Relaxed crystal structures

Pr2Zr3O8Br2 (Pbcn), relaxed in r2SCAN:
{"group": "Pbcn", "cell": {"a": 15.954, "b": 11.986, "c": 5.336}, "sites": [["Pr", "8d", 0.1719, 0.1348, 0.038], ["Zr", "4c", 0, 0.601, 0.25], ["Zr", "8d", 0.1624, 0.4173, 0.1375], ["O", "8d", 0.0755, 0.4583, 0.4437], ["O", "8d", 0.0847, 0.3096, 0.9376], ["O", "8d", 0.2237, 0.2904, 0.2712], ["O", "8d", 0.2371, 0.4725, 0.8433], ["Br", "8d", 0.0811, 0.105, 0.5294]]}

Y2Ti3O8Cl2 (Pbcn), relaxed in r2SCAN:
{"group": "Pbcn", "cell": {"a": 14.921, "b": 11.203, "c": 4.934}, "sites": [["Y", "8d", 0.1698, 0.1347, 0.026], ["Ti", "4c", 0, 0.5983, 0.25], ["Ti", "8d", 0.161, 0.4192, 0.1302], ["O", "8d", 0.0756, 0.454, 0.4387], ["O", "8d", 0.0815, 0.3088, 0.9306], ["O", "8d", 0.2216, 0.2943, 0.2591], ["O", "8d", 0.2347, 0.4662, 0.8228], ["Cl", "8d", 0.085, 0.0985, 0.5221]]}

Pr2Ti3O8I2 (Pbcn), relaxed in r2SCAN:
{"group": "Pbcn", "cell": {"a": 16.53, "b": 12.21, "c": 5.102}, "sites": [["Pr", "8d", 0.2018, 0.1277, 0.0443], ["Ti", "4c", 0, 0.5842, 0.25], ["Ti", "8d", 0.1442, 0.4203, 0.1223], ["O", "8d", 0.0704, 0.4547, 0.4372], ["O", "8d", 0.0729, 0.3325, 0.9273], ["O", "8d", 0.2082, 0.3067, 0.2268], ["O", "8d", 0.2135, 0.4723, 0.8376], ["I", "8d", 0.0892, 0.113, 0.5393]]}

Pr2Zr3O8Cl2 (Pbcn), relaxed in r2SCAN:
{"group": "Pbcn", "cell": {"a": 15.703, "b": 11.939, "c": 5.269}, "sites": [["Pr", "8d", 0.1664, 0.1327, 0.0476], ["Zr", "4c", 0, 0.6012, 0.25], ["Zr", "8d", 0.165, 0.4153, 0.1417], ["O", "8d", 0.0767, 0.4589, 0.445], ["O", "8d", 0.084, 0.3072, 0.9432], ["O", "8d", 0.2245, 0.2885, 0.2858], ["O", "8d", 0.2405, 0.4727, 0.8467], ["Cl", "8d", 0.0835, 0.0979, 0.5407]]}

Pr2Ti3O8Br2 (Pbcn), relaxed in r2SCAN:
{"group": "Pbcn", "cell": {"a": 15.249, "b": 11.726, "c": 5.112}, "sites": [["Pr", "8d", 0.1706, 0.1379, 0.0157], ["Ti", "4c", 0, 0.5907, 0.25], ["Ti", "8d", 0.158, 0.4248, 0.1219], ["O", "8d", 0.0748, 0.4551, 0.4367], ["O", "8d", 0.0804, 0.3212, 0.9219], ["O", "8d", 0.2172, 0.3022, 0.2386], ["O", "8d", 0.2307, 0.4691, 0.8252], ["Br", "8d", 0.0767, 0.1088, 0.5125]]}
